Relaxed surfaces of Sc6Ta2C7 (Fm-3m)

Miller indices refer to the conventional cell with roughly a = 9.1 Å. A slab's termination, or an adsorbate's site, needn't be the most stable one. Unless it was free, the lattice is the bulk crystal's, which may come from another functional.

A (100) slab (21 C, 18 Sc and 6 Ta atoms, net moment 0.1 μB), relaxed in r2SCAN with the first 15 atoms held:
45
Lattice="6.4779 0 0 0 6.4779 0 0 0 26.4442" pbc="T T F"
C 0 0 12.031
C 3.239 0 12.031
Sc 1.554 1.554 12.031
Sc 4.924 1.554 12.031
C 0 3.239 12.031
Sc 1.554 4.924 12.031
Sc 4.924 4.924 12.031
Sc 0 0 14.228
Ta 3.239 0 14.321
C 1.619 1.619 14.321
C 4.858 1.619 14.321
Ta 0 3.239 14.321
C 1.619 4.858 14.321
C 4.858 4.858 14.321
Sc 3.239 3.239 14.414
C 3.239 3.239 7.38
Sc 1.705 1.705 7.453
Sc 4.773 1.705 7.453
Sc 1.705 4.773 7.453
Sc 4.773 4.773 7.453
C 3.239 0 7.564
C 0 3.239 7.564
Sc 3.239 3.239 9.644
Ta 3.239 0 9.707
C 1.62 1.62 9.722
C 4.858 1.62 9.722
Ta 0 3.239 9.707
C 1.62 4.858 9.722
C 4.858 4.858 9.722
Sc 0 0 9.83
Sc 1.698 1.698 16.612
Sc 4.78 1.698 16.612
C 3.239 3.239 16.638
Sc 1.698 4.78 16.612
Sc 4.78 4.78 16.612
C 3.239 0 16.67
C 0 3.239 16.67
Ta 3.239 0 18.708
Ta 0 3.239 18.708
C 1.596 1.596 18.933
C 4.882 1.596 18.933
C 1.596 4.882 18.933
C 4.882 4.882 18.933
Sc 3.239 3.239 18.97
Sc 0 0 19.288

A (110) slab (28 C, 24 Sc and 8 Ta atoms, net moment 4.9 μB), relaxed in r2SCAN with the first 22 atoms held:
60
Lattice="6.4779 0 0 0 9.1612 0 0 0 27.8559" pbc="T T F"
C 0 0 12.374
C 3.239 0 12.374
Sc 3.239 2.198 12.374
Ta 0 2.29 12.374
C 0 4.581 12.374
Ta 0 6.871 12.374
Sc 3.239 6.964 12.374
Sc 1.685 0 13.928
Sc 4.793 0 13.928
C 1.619 2.29 13.993
C 4.858 2.29 13.993
C 1.619 6.871 13.993
C 4.858 6.871 13.993
Sc 1.554 4.581 14.059
Sc 4.924 4.581 14.059
C 3.239 0 15.613
Ta 3.239 2.29 15.613
Sc 0 2.383 15.613
C 0 4.581 15.613
C 3.239 4.581 15.613
Sc 0 6.778 15.613
Ta 3.239 6.871 15.613
C 3.441 2.807 7.114
C 3.441 6.354 7.114
Sc 4.173 0 7.416
C 4.628 2.258 7.379
C 4.628 6.903 7.379
Sc 1.981 4.581 7.505
Sc 4.898 4.581 7.505
C 0.107 4.581 8.79
Sc 6.415 2.321 9.04
Sc 6.415 6.84 9.04
C 3.181 0 9.176
C 3.316 4.581 9.214
Ta 3.262 2.283 9.378
Ta 3.262 6.879 9.378
Sc 1.553 4.581 10.629
C 1.622 2.29 10.669
C 4.877 2.296 10.699
Sc 4.973 4.581 10.679
C 1.622 6.871 10.669
C 4.877 6.865 10.699
Sc 1.661 0 10.823
Sc 4.813 0 10.834
Sc 1.569 4.581 17.132
Sc 4.918 4.581 17.158
Sc 1.673 0 17.274
C 1.607 2.301 17.311
C 1.607 6.86 17.311
Sc 4.773 0 17.417
C 4.875 2.295 17.365
C 4.875 6.866 17.365
Ta 0.049 2.354 18.618
Ta 0.049 6.807 18.618
C 0.021 4.581 18.842
C 0 0 18.896
Sc 3.21 2.134 18.877
Sc 3.21 7.027 18.877
C 3.091 0 19.063
Sc 1.437 0 20.379
